Relaxed structures: P63/mmc NbSe2(0001) on Fm-3m Rh(111)

4 cells of NbSe2(0001) on 7 of Rh(111), with [2-1-10] along [2-31]; the film is strained by +2.4% and +2.4% in the plane and −1.5% along its normal. The learned potential PET-MAD placed the film on the substrate, for up to three pairs of terminations. DFT then relaxed up to 6 Å on each side of the interface, with the rest of the substrate held and the rest of the film rigid, and the same atoms of each slab alone.

The interface (8 Nb, 42 Rh and 16 Se atoms), relaxed in r2SCAN+rVV10:
66
Lattice="-1.3416 6.971 0 -5.3662 -4.6473 0 0 0 35.84" pbc="T T F"
Rh -5.364 -1.55 6.673
Rh -2.681 -1.55 6.673
Rh -4.022 0.774 6.673
Rh -1.339 0.774 6.673
Rh -5.364 3.098 6.673
Rh -2.681 3.098 6.673
Rh -1.339 5.421 6.673
Rh -5.365 -3.1 8.812
Rh -4.024 -0.777 8.812
Rh -1.341 -0.777 8.812
Rh -5.365 1.547 8.812
Rh -2.682 1.547 8.812
Rh -4.024 3.87 8.812
Rh -1.341 3.87 8.812
Rh -5.36 -4.643 10.975
Rh -4.019 -2.319 10.975
Rh -5.36 0.005 10.975
Rh -2.677 0.005 10.975
Rh -4.019 2.328 10.975
Rh -1.336 2.328 10.975
Rh -2.677 4.652 10.975
Rh -2.671 -1.551 13.176
Rh -5.353 -1.545 13.178
Rh -4.022 0.777 13.179
Rh -1.332 0.785 13.188
Rh -5.355 3.105 13.164
Rh -2.678 3.1 13.178
Rh -1.331 5.431 13.18
Rh -4.018 -0.794 15.348
Rh -1.318 -0.763 15.348
Rh -2.7 1.555 15.35
Rh -5.37 -3.082 15.356
Rh -5.357 1.551 15.354
Rh -4.019 3.874 15.352
Rh -1.341 3.882 15.356
Rh -5.361 -4.632 17.51
Rh -4.02 -2.315 17.529
Rh -5.344 -0.018 17.523
Rh -2.668 -0.01 17.477
Rh -4.015 2.301 17.538
Rh -1.37 2.33 17.514
Rh -2.659 4.681 17.517
Se -5.62 3.21 19.662
Se -2.168 2.105 19.809
Se -2.955 5.532 19.798
Se -4.993 -0.211 19.877
Nb -3.623 -1.847 21.389
Nb -0.869 0.519 21.405
Nb -4.273 1.758 21.385
Nb -1.616 4.022 21.492
Se -1.631 -1.389 23.026
Se -4.919 -0.226 23.013
Se -2.252 2.044 23.024
Se -5.61 3.234 23.031
Se -5.61 -2.182 26.016
Se -2.927 0.142 26.016
Se -6.28 1.304 26.016
Se -3.597 3.627 26.016
Nb -3.595 -1.796 27.629
Nb -0.912 0.528 27.629
Nb -4.266 1.69 27.629
Nb -1.583 4.013 27.629
Se -5.611 -2.185 29.266
Se -2.928 0.138 29.266
Se -6.282 1.3 29.266
Se -3.598 3.624 29.266

The strained slab of P63/mmc NbSe2(0001) alone (8 Nb and 16 Se atoms), relaxed in r2SCAN+rVV10:
24
Lattice="-1.3416 6.971 0 -5.3662 -4.6473 0 0 0 23.04" pbc="T T F"
Se -2.942 5.555 6.628
Se -4.973 -0.26 6.684
Se -2.267 2.082 6.674
Se -5.636 3.236 6.717
Nb -3.552 -1.758 8.32
Nb -1.001 0.467 8.32
Nb -4.252 1.651 8.321
Nb -1.648 4.036 8.32
Se -4.973 -0.26 9.939
Se -2.263 2.085 9.949
Se -5.636 3.238 9.907
Se -2.941 5.555 9.993
Se -5.629 -2.182 12.976
Se -2.946 0.141 12.976
Se -6.3 1.303 12.976
Se -3.617 3.627 12.976
Nb -3.615 -1.796 14.589
Nb -0.932 0.527 14.589
Nb -4.286 1.689 14.589
Nb -1.603 4.013 14.589
Se -5.63 -2.186 16.226
Se -2.947 0.138 16.226
Se -6.301 1.3 16.226
Se -3.618 3.623 16.226
